Relaxed structures: amorphous Al60Zr26Mg14 oxide

A learned potential made each cell by melting and quenching, and DFT then relaxed it at 0 K.

A cell of the glass, with its volume free (Al24Mg6O62Zr10), relaxed in r2SCAN+rVV10:
102
Lattice="10.643 0 0 0 10.643 0 0 0 10.643" pbc="T T T"
O 6.425 3.308 0.082
Al 2.599 0.546 0.177
O 7.584 8.539 0.24
O 9.288 5.234 0.438
O 2.221 6.479 0.473
O 4.243 4.716 0.648
O 6.598 0.554 0.664
Al 3.274 3.261 0.821
Zr 0.685 5.103 0.884
O 6.696 5.769 0.942
Al 6.528 7.495 1.11
O 10.562 9.826 1.286
O 4.846 7.826 1.36
O 8.934 2.07 1.485
O 1.789 3.597 1.617
O 10.405 7.009 1.715
Mg 8.929 8.878 1.832
O 2.451 0.363 1.963
Zr 5.799 3.721 2.045
Mg 3.834 9.468 1.952
O 4.181 2.49 2.1
Zr 3.533 6.512 2.167
Al 6.738 0.444 2.369
Zr 8.76 5.726 2.431
O 2.423 8.203 2.516
O 10.209 4.296 2.601
Al 0.885 10.39 2.625
O 7.432 7.619 2.662
Al 9.9 2.559 2.87
O 8.171 10.306 3.04
Al 0.79 7.442 3.11
O 5.501 9.967 3.139
O 7.465 4.294 3.189
O 4.594 4.977 3.202
O 6.337 1.944 3.288
Mg 2.52 2.102 3.276
O 0.537 1.353 3.363
O 1.864 6.037 3.531
Al 6.251 8.413 3.792
O 0.402 9.069 3.794
O 4.909 7.351 4.044
O 9.851 6.623 4.055
O 9.2 2.487 4.503
Mg 5.214 0.72 4.634
O 2.236 3.429 4.75
Al 4.974 5.768 4.743
Al 8.18 10.249 4.799
Zr 7.309 2.984 4.892
O 3.397 1.243 4.97
Al 1.937 5.108 5.012
O 7.248 8.808 5.167
Mg 0.112 1.402 5.437
O 6.219 4.789 5.438
O 7.166 0.825 5.51
Al 0.26 9.295 5.554
O 9.614 10.426 5.679
O 3.566 5.483 5.824
Al 9.844 6.331 5.763
O 1.504 10.365 5.969
Zr 3.595 2.946 6.239
O 0.611 5.314 6.173
O 5.516 2.29 6.319
O 8.234 6.192 6.391
O 4.892 10.341 6.356
O 10.546 7.856 6.484
Al 3.08 0.004 6.554
O 8.072 3.564 6.73
Mg 7.391 7.858 6.825
O 5.384 7.362 6.911
Al 7.03 4.994 7.046
Al 6.313 0.781 7.113
O 10.552 2.045 7.336
O 2.924 1.471 7.543
Al 4.117 6.176 7.529
Al 4.958 8.97 7.495
O 2.301 3.871 7.557
Al 8.878 2.419 7.755
O 5.203 4.746 7.854
O 3.273 9.167 7.877
Al 1.187 5.233 7.971
O 2.399 6.516 8.066
Al 10.179 7.766 8.233
O 6.358 9.766 8.248
O 7.475 1.463 8.27
O 8.566 8.357 8.3
O 10.248 6.016 8.518
Zr 1.447 2.367 8.696
O 7.466 5.386 8.791
O 9.13 3.21 9.299
O 4.554 6.855 9.333
Al 9.061 4.976 9.395
O 0.606 8.609 9.353
Al 7.724 9.438 9.384
O 1.002 4.233 9.609
Zr 2.756 7.938 9.623
Zr 5.694 5.109 9.837
O 8.973 10.627 9.817
O 1.077 0.681 9.908
O 3.092 2.117 10.184
Al 10.581 10.048 10.206
Zr 7.905 1.814 10.485
O 3.31 9.62 10.595

A cell of the glass, with its volume free (Al24Mg5O63Zr11), relaxed in r2SCAN+rVV10:
103
Lattice="10.441 0 0 0 10.441 0 0 0 10.441" pbc="T T T"
O 8.729 4.772 0.025
Al 3.427 0.923 0.065
O 0.813 4.876 0.232
Al 8.372 9.182 0.438
Mg 0.608 7.007 0.483
O 1.283 8.892 0.492
O 3.863 9.594 0.492
O 3.347 5.112 0.608
O 6.741 10.077 0.623
O 9.096 7.412 0.667
Zr 0.245 0.647 0.855
Al 6.454 1.304 0.938
Al 3.984 3.378 0.973
O 4.747 1.744 1.095
Zr 4.919 6.306 1.061
O 6.929 6.331 1.146
Zr 7.25 4.01 1.15
O 2.233 0.768 1.593
O 5.303 4.332 1.944
Mg 1.849 4.772 2
O 9.209 9.847 1.978
O 10.301 2.066 2.129
O 1.72 6.885 2.118
Zr 2.703 8.91 2.126
Al 8.345 6.757 2.242
O 7.183 2.188 2.287
O 4.663 7.855 2.298
O 3.005 3.211 2.451
O 8.195 5.024 2.796
Al 2.901 1.534 3.097
O 7.462 8.105 3.097
O 9.749 7.098 3.324
O 3.626 10.324 3.433
O 0.508 4.475 3.501
O 0.95 9.503 3.492
Al 0.175 2.754 3.651
Al 5.83 7.872 3.71
O 3.02 5.375 3.811
Zr 9.36 9.006 3.909
Al 7.42 2.054 3.99
Zr 4.605 4.027 3.993
Zr 1.067 6.338 4.094
O 4.334 2.049 4.258
O 5.473 6.265 4.323
O 2.807 7.775 4.332
O 1.581 1.878 4.403
Al 8.246 4.364 4.396
O 6.763 0.542 4.487
O 9.017 2.724 4.453
Al 4.925 0.364 4.564
O 6.643 3.579 4.557
Al 1.749 9.004 4.976
O 5.282 9.014 4.993
Al 3.871 6.448 5.088
O 0.491 7.878 5.502
O 8.907 5.222 5.739
O 9.202 10.109 5.746
O 7.842 7.98 5.775
O 4.045 4.722 5.899
Al 1.988 1.346 6.038
O 2.587 10.098 6.038
O 1.213 5.333 6.202
Zr 7.079 9.821 6.248
O 4.941 0.526 6.393
Al 8.048 6.505 6.613
O 3.742 7.329 6.641
Al 4.184 9.163 6.705
Al 2.647 4.353 6.939
O 3.022 2.466 7.048
O 0.613 1.503 7.09
Al 10.105 4.76 7.115
Mg 0.675 7.271 7.383
Al 4.648 1.771 7.614
O 6.742 5.91 7.642
O 5.781 8.94 7.579
O 7.764 0.677 7.676
O 5.785 3.089 7.703
Zr 9.784 0.16 7.805
O 9.39 6.379 7.9
O 9.152 3.685 8.119
O 0.602 9.047 8.056
Al 5.491 4.737 8.177
O 1.258 4.139 8.262
O 3.697 5.145 8.32
Mg 7.569 2.514 8.38
Al 3.547 7.069 8.402
O 3.398 8.912 8.411
Mg 1.604 2.214 8.721
O 4.7 0.791 9.08
O 1.893 6.761 9.059
Al 1.878 9.241 9.284
O 1.944 0.517 9.512
O 7.374 8.304 9.53
Al 2.275 4.892 9.613
Zr 7.719 6.36 9.56
Zr 5.432 9.288 9.567
Al 10.054 3.847 9.75
O 4.78 7.232 9.715
O 9.391 10.198 9.824
O 10.428 2.164 9.887
O 6.068 4.894 9.875
O 3.032 2.887 9.982
O 7.211 2.436 10.273

A cell of the glass, with its volume free (Al24Mg6O62Zr10), relaxed in r2SCAN+rVV10:
102
Lattice="10.534 0 0 0 10.534 0 0 0 10.534" pbc="T T T"
Al 7.639 8.998 0.036
O 8.256 7.32 0.106
O 3.279 1.227 0.197
O 0.73 3.381 0.434
Mg 7.402 2.35 0.616
O 9.263 9.524 0.635
Al 4.758 0.129 0.68
O 2.107 6.093 0.827
Al 9.998 7.789 0.831
O 4.216 3.84 0.989
O 6.189 9.313 1.03
O 4.781 6.302 1.085
Al 9.486 0.672 1.302
O 3.472 9.171 1.335
Zr 6.006 4.846 1.598
Al 1.673 9.821 1.594
Al 3.338 5.328 1.885
O 0.819 8.317 1.855
O 0.602 0.73 1.968
O 9.25 2.537 2.066
O 9.689 6.452 2.114
O 7.897 0.602 2.155
Zr 0.818 2.843 2.313
O 4.891 0.635 2.406
O 6.617 2.988 2.472
O 1.96 4.504 2.723
Mg 1.16 6.527 2.66
O 6.739 6.12 2.967
Al 3.477 8.572 3.017
Al 8.325 6.843 3.099
Zr 6.502 9.841 3.08
O 3.231 6.816 3.178
Al 7.959 2.052 3.268
O 4.543 4.584 3.306
Zr 4.827 2.339 3.479
O 7.963 8.5 3.508
O 2.293 9.792 3.475
O 2.587 2.086 3.625
O 5.072 8.503 3.776
O 0.033 3.496 4.196
O 6.45 1.049 4.307
Zr 5.09 6.391 4.296
Al 2.132 0.619 4.557
Mg 2.416 4.099 4.646
O 1 5.976 4.692
O 8.711 6.172 4.719
Al 10.068 5.057 4.755
O 8.577 2.028 4.899
O 6.631 4.351 5.307
O 4.459 2.785 5.433
O 0.562 0.622 5.507
Mg 8.292 8.085 5.527
O 3.37 0.337 5.82
O 6.465 7.061 5.762
O 2.834 7.825 5.858
O 10.429 8.27 5.892
O 8.337 9.972 5.919
Al 7.443 1.001 5.953
O 4.237 5.484 6.03
Al 1.248 7.154 5.966
Zr 10.186 2.47 6.117
Al 7.535 5.595 6.139
O 1.693 3.195 6.219
Al 10.076 9.908 6.291
O 9.49 4.468 6.365
Al 5.335 4.084 6.473
Al 3.257 9.3 6.633
Al 4.387 1.59 6.778
O 5.963 0.83 6.935
O 4.876 8.852 7.092
O 8.588 1.632 7.31
O 0.988 6.172 7.46
O 8.514 6.565 7.459
Zr 4.921 6.932 7.494
O 6.339 5.256 7.665
Al 9.927 5.551 7.684
Al 1.994 2.901 7.89
O 4.904 3.068 7.856
O 2.172 9.46 8.016
O 10.104 10.04 8.093
O 3.079 1.49 8.19
O 0.321 2.519 8.241
Mg 5.882 9.969 8.279
Al 8.817 0.576 8.691
O 2.608 4.09 9.007
O 3.49 6.954 8.961
Al 0.733 9.096 9.022
O 7.567 9.986 9.137
O 9.526 4.754 9.195
O 6.107 7.419 9.162
Zr 7.534 5.957 9.28
Al 2.829 0.076 9.359
Zr 1.891 5.961 9.473
O 4.436 9.834 9.593
Al 10.123 3.129 9.721
O 0.331 7.526 9.724
Zr 4.269 2.738 9.834
O 9.086 1.641 10.153
O 1.416 10.059 10.307
O 5.798 1.544 10.435
O 7.068 4.338 10.49
Mg 4.533 7.943 10.525

A cell of the glass, with its volume free (Al24Mg5O61Zr10), relaxed in r2SCAN+rVV10:
100
Lattice="10.4737 0 0 0 10.4737 0 0 0 10.4737" pbc="T T T"
Al 9.862 7.442 0.024
O 1.213 4.625 0.193
Zr 3.886 1.704 0.339
Mg 7.594 2.587 0.415
O 9.317 5.912 0.631
O 6.1 8.333 0.681
O 1.739 10.435 0.672
Al 10.074 4.268 0.8
Al 2.092 8.663 0.91
O 7.494 0.637 0.969
O 9.01 8.552 1.108
O 6.227 5.068 1.21
O 4.821 0.207 1.256
O 0.008 1.799 1.303
O 5.734 2.52 1.52
Mg 2.508 4.086 1.569
O 8.511 3.845 1.738
Al 7.871 5.575 1.651
O 2.621 2.153 1.82
Al 5.038 9.018 1.925
O 3.43 8.316 2.058
Al 1.503 0.863 2.335
O 0.866 8.446 2.324
Al 6.244 0.972 2.365
O 0.495 4.274 2.545
Al 5.599 3.947 2.555
O 3.978 4.535 2.816
Al 9.492 7.948 2.758
O 7.993 6.764 2.871
Zr 9.543 2.542 3.039
O 5.959 9.789 3.224
O 7.773 1.647 3.258
O 2.593 10.374 3.388
Al 2.216 8.403 3.559
O 0.295 1.041 3.721
O 2.364 6.498 3.702
Al 0.924 5.483 3.781
O 5.464 1.66 4.02
O 6.563 4.207 4.019
Al 3.966 5.822 4.001
O 10.258 6.737 3.965
O 5.298 6.938 4.111
O 9.066 9.033 4.133
Mg 7.098 6.103 4.555
Mg 7.341 9.8 4.608
Zr 4.065 0.332 4.661
O 9.09 3.465 4.802
O 3.499 8.628 4.85
Zr 7.093 2.489 5.136
O 1.272 4.371 5.14
O 1.018 8.757 5.175
Al 9.817 7.832 5.312
O 3.032 1.961 5.366
Zr 10.184 0.225 5.554
O 8.273 0.807 5.605
O 3.944 5.008 5.589
Al 4.952 7.845 5.644
Al 2.847 3.68 5.679
O 8.599 6.623 5.856
O 5.814 9.437 5.885
Al 10.365 3.625 5.98
O 0.467 2.035 6.329
Al 2.381 8.687 6.408
O 6.039 6.678 6.528
O 5.724 1.645 6.729
O 9.276 8.954 6.695
O 3.379 10.261 6.653
O 3.767 7.74 7.127
O 7.86 3.148 7.171
O 0.842 10.418 7.338
Zr 2.296 1.36 7.417
O 2.777 3.376 7.424
Mg 4.329 5.836 7.407
O 10.308 4.448 7.546
Zr 7.713 7.205 7.535
O 1.244 8.098 7.735
Zr 5.311 10.255 7.742
Al 6.695 2.222 8.091
Al 10.288 9.18 8.167
Al 8.733 4.153 8.358
O 2.563 5.743 8.453
O 7.919 5.638 8.599
O 6.293 8.614 8.658
O 6.937 0.612 8.786
Zr 1.477 4.141 8.802
O 3.961 0.913 8.865
Al 2.312 7.391 8.909
O 9.092 8.04 9.037
O 1.494 2.014 9.281
O 5.171 6.043 9.26
O 6.37 3.278 9.432
O 9.773 10.385 9.498
O 9.302 3.376 9.829
Al 5.174 7.706 9.783
O 3.5 8.297 9.873
Al 5.389 4.571 10.16
Zr 7.778 9.632 10.246
Al 0.462 0.97 10.287
O 1.116 7.618 10.278
O 3.843 3.751 10.445

A cell of the glass, with its volume free (Al22Mg6O59Zr10), relaxed in r2SCAN+rVV10:
97
Lattice="10.5273 0 0 0 10.5273 0 0 0 10.5273" pbc="T T T"
Al 0.966 5.26 0.472
O 10.314 6.816 0.539
Zr 7.269 9.395 0.498
Zr 8.717 3.101 0.621
O 4.494 2.867 0.726
O 7.573 7.4 0.654
O 2.27 1.203 0.856
O 10.033 4.434 1.149
O 4.38 7.785 1.051
O 2.105 4.025 1.403
Mg 5.972 6.494 1.361
O 9.138 9.557 1.407
Zr 0.502 0.191 1.481
O 7.025 2.271 1.579
O 9.963 1.897 1.806
Al 2.937 2.512 1.768
Al 9.949 8.01 1.827
Al 5.557 3.18 2.193
O 6.502 10.166 2.176
O 6.177 4.815 2.259
O 0.88 8.808 2.439
Mg 0.214 3.704 2.804
Al 4.299 8.113 2.75
O 9.023 7.265 3.144
O 4.025 2.717 3.172
O 5.947 7.568 3.189
O 1.48 0.6 3.324
Zr 7.112 0.93 3.469
O 8.88 4.413 3.547
O 0.8 5.478 3.573
Al 7.176 4.468 3.675
O 3.064 7.264 3.654
O 3.937 9.591 3.65
O 6.343 2.935 3.925
Al 9.716 5.883 4.021
Zr 1.951 9.264 4.219
O 8.945 1.143 4.301
Al 0.196 1.217 4.375
O 0.779 2.839 4.463
Zr 7.4 7.555 4.505
Al 2.003 6.264 4.558
O 7.452 9.667 4.693
O 5.505 0.905 4.863
Al 4.718 2.505 4.867
O 6.719 5.544 4.953
O 1.065 7.653 5.201
O 0.188 10.237 5.32
O 9.198 6.493 5.599
Zr 5.109 9.586 5.556
Al 8.888 10.33 5.654
Al 1.728 3.476 5.752
O 2.451 5.115 5.816
O 3.164 2.406 5.962
O 6.187 7.88 6.102
O 3.175 9.326 6.142
O 5.368 3.361 6.39
Al 6.544 4.717 6.501
Al 10.393 7.756 6.52
O 8.92 8.806 6.709
O 8.045 3.973 6.954
O 8.804 0.857 7.078
O 0.571 3.785 7.053
Mg 9.443 5.243 7.189
O 5.8 10.088 7.355
Al 4.069 2.753 7.491
O 0.422 6.431 7.534
O 0.832 8.919 7.635
Al 2.577 8.711 7.694
O 6.258 5.829 7.829
Mg 7.842 2.328 7.873
Zr 7.156 7.998 7.939
Zr 2.033 5.491 8.068
O 3.299 7.151 8.134
O 0.995 1.345 8.265
Zr 10.036 10.276 8.366
O 3.411 3.984 8.508
Al 0.303 2.9 8.558
O 8.594 6.745 8.579
O 4.186 1.436 8.704
Al 4.975 10.052 8.891
O 6.351 3.084 9.125
O 3.292 9.547 9.063
O 8.25 9.499 9.207
O 9.265 2.416 9.327
Al 6.385 4.878 9.304
O 5.648 8.339 9.329
O 0.798 4.357 9.444
Mg 2.295 0.631 9.522
Al 4.059 7.217 9.89
Al 5.352 1.949 9.99
O 0.536 10.167 10.109
O 5.933 0.328 10.164
O 5.099 5.666 10.235
O 2.44 6.106 10.213
O 7.855 4.874 10.305
Al 8.751 6.41 10.295
Mg 3.537 4.471 10.463

A cell of the glass, with its volume free (Al24Mg5O61Zr10), relaxed in r2SCAN+rVV10:
100
Lattice="10.2745 0 0 0 10.2745 0 0 0 10.2745" pbc="T T T"
O 6.802 7.774 0.017
O 6.331 5.158 0.06
Al 6.56 3.327 0.216
Al 2.138 4.11 0.435
Al 8.71 1.14 0.503
Mg 5.147 8.773 0.523
Al 8.47 8.237 0.619
O 0.043 8.36 0.621
O 8.593 6.321 0.658
O 5.598 2.465 1.428
O 1.704 6.133 1.397
O 8.142 3.587 1.45
Zr 9.81 5.006 1.701
O 7.416 0.692 1.779
Zr 6.681 6.28 1.795
Zr 1.232 9.629 1.772
O 9.862 0.703 1.9
O 0.996 3.636 1.913
O 3.375 4.187 1.852
O 5.027 7.313 1.938
O 4.595 9.956 2.067
O 7.941 8.217 2.343
Al 5.787 0.942 2.48
Al 4.711 3.445 2.643
O 1.97 0.984 2.85
O 5.973 4.635 2.9
Mg 0.419 2.187 3.129
O 2.347 8.577 3.15
Al 7.615 3.858 3.193
Zr 2.311 5.292 3.215
O 8.15 5.617 3.152
Zr 8.462 10.032 3.327
O 10.246 8.869 3.383
O 0.297 5.991 3.514
Zr 4.396 8.412 3.488
O 4.671 1.921 3.595
O 9.322 3.499 3.943
Mg 8.923 7.264 3.869
Al 3.277 0.963 3.98
O 6.38 10.021 3.973
O 3.519 6.589 4.128
O 7.019 2.551 4.302
O 3.996 4.191 4.618
Al 1.241 8.554 4.583
O 9.514 1.059 4.749
O 1.494 4.054 4.784
O 5.691 7.453 4.933
O 8.327 8.771 5.034
O 3.857 9.828 4.957
Al 8.442 2.382 5.285
Al 4.704 5.866 5.321
Zr 10.068 5.031 5.389
Al 6.59 8.919 5.362
O 2.882 1.759 5.518
Mg 5.429 2.816 5.468
O 1.307 9.99 5.613
O 1.158 7.206 5.733
Al 2.788 3.47 5.773
O 8.57 6.382 5.945
O 5.911 4.723 6.158
O 8.496 3.842 6.289
Al 2.884 0.093 6.385
Al 10.152 0.534 6.408
Al 7.459 5.289 6.839
O 3.703 6.213 6.835
Mg 8.633 8.15 6.932
O 8.344 1.47 6.967
O 5.368 1.609 7.133
Al 2.288 7.254 7.101
O 6.817 9.214 7.073
O 3.543 3.654 7.322
O 0.421 4.811 7.289
O 0.579 1.914 7.383
O 3.015 8.839 7.415
O 9.936 9.483 7.521
O 2.926 0.911 8.026
O 6.434 6.319 7.96
Zr 6.598 0.541 8.215
Zr 9.219 2.978 8.24
Al 3.982 2.32 8.412
Zr 4.749 5.127 8.358
O 8.391 4.895 8.529
Al 10.215 5.844 8.66
O 1.363 7.073 8.673
O 9.08 7.328 8.711
Al 1.373 1.527 9.015
Al 3.22 9.621 9.017
O 5.278 3.288 9.139
Al 10.191 8.995 9.176
O 4.976 10.165 9.319
Al 7.517 6.326 9.379
O 7.584 2.097 9.548
O 2.56 2.664 9.706
O 3.254 5.398 9.692
O 1.448 10.104 9.704
O 10.063 1.946 9.795
O 8.593 9.814 9.88
O 0.424 4.738 9.977
Al 2.351 6.836 10.197
O 3.249 8.331 10.267
